Relaxed structures: BaIn2Te4

Films of BaIn2Te4 were cut with (100) or (101) faces. Each has the bulk's composition, and bare surfaces. Indices refer to the conventional cell of the ordered crystal (P4/nbm). The in-plane lattice was held at the bulk's, and all atoms relaxed.

The (100) surface of BaIn2Te4 (P4/nbm), 12.7 Å film, relaxed in HSE06:
21
Lattice="8.6626 0 0 0 7.1734 0 0 0 24.5762" pbc="T T F"
Te 5.929 1.801 6.402
Te 2.733 5.373 6.402
In 4.331 0 7.801
In 4.331 3.587 7.882
Ba 0 0 8.112
Te 2.807 1.752 9.42
Te 5.856 5.422 9.42
Te 7.115 1.786 10.772
Te 1.548 5.387 10.772
In 0 0 12.288
Ba 4.331 0 12.288
In 0 3.587 12.288
Te 1.548 1.786 13.804
Te 7.115 5.387 13.804
Te 5.856 1.752 15.156
Te 2.807 5.422 15.156
Ba 0 0 16.464
In 4.331 3.587 16.694
In 4.331 0 16.775
Te 2.733 1.801 18.174
Te 5.929 5.373 18.174

The (100) surface of BaIn2Te4 (P4/nbm), 12.7 Å film, relaxed in PBEsol:
21
Lattice="8.4754 0 0 0 7.0623 0 0 0 24.5762" pbc="T T F"
Te 5.814 1.769 6.496
Te 2.661 5.294 6.496
In 4.238 0 7.955
In 4.238 3.531 8.006
Ba 0 0 8.154
Te 2.688 1.743 9.562
Te 5.787 5.319 9.562
Te 6.918 1.769 10.746
Te 1.558 5.294 10.746
In 0 0 12.288
Ba 4.238 0 12.288
In 0 3.531 12.288
Te 1.558 1.769 13.83
Te 6.918 5.294 13.83
Te 5.787 1.743 15.014
Te 2.688 5.319 15.014
Ba 0 0 16.422
In 4.238 0 16.621
In 4.238 3.531 16.57
Te 2.661 1.769 18.08
Te 5.814 5.294 18.08

The (100) surface of BaIn2Te4 (P4/nbm), 12.7 Å film, relaxed in r2SCAN:
21
Lattice="8.6808 0 0 0 7.1916 0 0 0 24.5762" pbc="T T F"
Te 5.94 1.803 6.39
Te 2.741 5.389 6.39
In 4.34 0 7.804
In 4.34 3.596 7.874
Ba 0 0 8.096
Te 2.808 1.764 9.42
Te 5.873 5.427 9.42
Te 7.127 1.794 10.767
Te 1.553 5.397 10.767
In 0 0 12.288
Ba 4.34 0 12.288
In 0 3.596 12.288
Te 1.553 1.794 13.809
Te 7.127 5.397 13.809
Te 5.873 1.764 15.156
Te 2.808 5.427 15.156
Ba 0 0 16.48
In 4.34 3.596 16.702
In 4.34 0 16.772
Te 2.741 1.803 18.186
Te 5.94 5.389 18.186

The (100) surface of BaIn2Te4 (P4/nbm), 12.7 Å film, relaxed in r2SCAN+D3(BJ)-ATM:
21
Lattice="8.5988 0 0 0 7.1512 0 0 0 24.5762" pbc="T T F"
Te 5.892 1.793 6.415
Te 2.707 5.358 6.415
In 4.299 0 7.849
In 4.299 3.576 7.909
Ba 0 0 8.104
Te 2.766 1.764 9.461
Te 5.832 5.387 9.461
Te 7.046 1.79 10.765
Te 1.553 5.361 10.765
In 0 0 12.288
Ba 4.299 0 12.288
In 0 3.576 12.288
Te 1.553 1.79 13.812
Te 7.046 5.361 13.812
Te 5.832 1.764 15.116
Te 2.766 5.387 15.116
Ba 0 0 16.472
In 4.299 0 16.727
In 4.299 3.576 16.667
Te 2.707 1.793 18.161
Te 5.892 5.358 18.161

The (101) surface of BaIn2Te4 (P4/nbm), 13.6 Å film, relaxed in HSE06:
35
Lattice="8.6626 0 0 0 11.2471 0 0 0 24.5819" pbc="T T F"
Te 5.607 0.2 5.808
Te 1.609 5.534 6.235
Ba 4.196 3.131 7.014
In 0.327 3.378 7.044
Te 1.416 0.873 7.126
Te 5.838 6.704 7.126
In 4.88 9.363 7.229
Te 7.094 3.372 9.072
Te 2.824 9.001 9.131
Ba 0.031 6.668 9.354
In 8.597 0.984 9.495
In 4.29 6.619 9.459
Te 7.055 9.919 9.927
Te 2.781 4.315 9.985
Te 5.869 6.684 11.79
Te 1.43 1.038 11.903
In 4.399 4.334 12.291
Ba 4.248 9.957 12.291
In 8.603 9.957 12.291
Te 1.43 7.629 12.679
Te 5.869 1.983 12.792
Te 2.781 4.352 14.597
Te 7.055 9.996 14.655
In 4.29 2.048 15.123
In 8.597 7.683 15.087
Ba 0.031 1.999 15.228
Te 7.094 5.295 15.51
Te 2.824 10.913 15.451
In 4.88 10.551 17.353
Te 5.838 1.963 17.455
In 0.327 5.289 17.538
Te 1.416 7.794 17.456
Ba 4.196 5.536 17.568
Te 1.609 3.133 18.347
Te 5.607 8.467 18.774

The (101) surface of BaIn2Te4 (P4/nbm), 13.6 Å film, relaxed in PBEsol:
35
Lattice="8.4754 0 0 0 11.0321 0 0 0 24.5819" pbc="T T F"
Te 5.637 0.291 5.991
Te 1.587 5.545 6.369
Ba 4.127 3.167 7.077
In 0.311 3.365 7.15
Te 1.443 0.865 7.186
Te 5.718 6.552 7.194
In 4.836 9.239 7.377
Te 6.887 3.375 9.192
Te 2.682 8.91 9.176
Ba 0.019 6.559 9.427
In 8.393 0.988 9.524
In 4.132 6.508 9.506
Te 6.848 9.712 9.937
Te 2.646 4.183 10.014
Te 5.765 6.604 11.814
Te 1.438 1.081 11.92
In 4.3 4.251 12.291
Ba 4.13 9.767 12.291
In 8.438 9.767 12.291
Te 1.438 7.42 12.662
Te 5.765 1.898 12.767
Te 2.646 4.318 14.568
Te 6.848 9.821 14.645
In 4.132 1.993 15.076
In 8.393 7.513 15.058
Ba 0.019 1.942 15.155
Te 6.887 5.126 15.389
Te 2.682 10.623 15.406
In 4.836 10.294 17.205
Te 5.718 1.949 17.388
In 0.311 5.137 17.432
Te 1.443 7.636 17.396
Ba 4.127 5.334 17.505
Te 1.587 2.957 18.213
Te 5.637 8.21 18.591

The (101) surface of BaIn2Te4 (P4/nbm), 13.6 Å film, relaxed in r2SCAN:
35
Lattice="8.6808 0 0 0 11.2727 0 0 0 24.5819" pbc="T T F"
Te 5.667 0.219 5.857
Te 1.587 5.561 6.218
Ba 4.213 3.171 7.001
In 0.319 3.394 7.038
Te 1.436 0.89 7.114
Te 5.844 6.722 7.12
In 4.909 9.398 7.257
Te 7.108 3.384 9.087
Te 2.815 9.028 9.126
Ba 0.023 6.684 9.358
In 8.619 0.991 9.483
In 4.288 6.638 9.462
Te 7.068 9.948 9.912
Te 2.775 4.323 9.984
Te 5.877 6.701 11.801
Te 1.436 1.044 11.9
In 4.403 4.343 12.291
Ba 4.255 9.98 12.291
In 8.62 9.98 12.291
Te 1.436 7.643 12.682
Te 5.877 1.986 12.781
Te 2.775 4.364 14.598
Te 7.068 10.012 14.67
In 4.288 2.049 15.12
In 8.619 7.696 15.099
Ba 0.023 2.003 15.224
Te 7.108 5.303 15.495
Te 2.815 10.932 15.456
In 4.909 10.562 17.325
Te 5.844 1.965 17.462
In 0.319 5.293 17.544
Te 1.436 7.796 17.468
Ba 4.213 5.516 17.581
Te 1.587 3.126 18.364
Te 5.667 8.468 18.725

The (101) surface of BaIn2Te4 (P4/nbm), 13.6 Å film, relaxed in r2SCAN+D3(BJ)-ATM:
35
Lattice="8.5988 0 0 0 11.1839 0 0 0 24.5819" pbc="T T F"
Te 5.669 0.243 5.895
Te 1.554 5.553 6.241
Ba 4.179 3.173 7.011
Te 1.429 0.884 7.124
In 0.296 3.381 7.061
Te 5.79 6.665 7.137
In 4.875 9.344 7.287
Te 7.024 3.368 9.131
Te 2.77 8.982 9.138
Ba 0.019 6.636 9.383
In 8.544 0.989 9.494
In 4.236 6.591 9.479
Te 6.99 9.869 9.921
Te 2.728 4.275 9.995
Te 5.831 6.656 11.813
Te 1.441 1.056 11.902
In 4.358 4.309 12.291
Ba 4.213 9.901 12.291
In 8.551 9.901 12.291
Te 1.441 7.562 12.679
Te 5.831 1.962 12.769
Te 2.728 4.343 14.587
Te 6.99 9.933 14.661
In 4.236 2.027 15.103
In 8.544 7.63 15.088
Ba 0.019 1.982 15.199
Te 2.77 10.82 15.444
Te 7.024 5.25 15.451
In 4.875 10.458 17.295
Te 5.79 1.953 17.445
In 0.296 5.238 17.52
Te 1.429 7.735 17.458
Ba 4.179 5.446 17.571
Te 1.554 3.066 18.341
Te 5.669 8.375 18.687
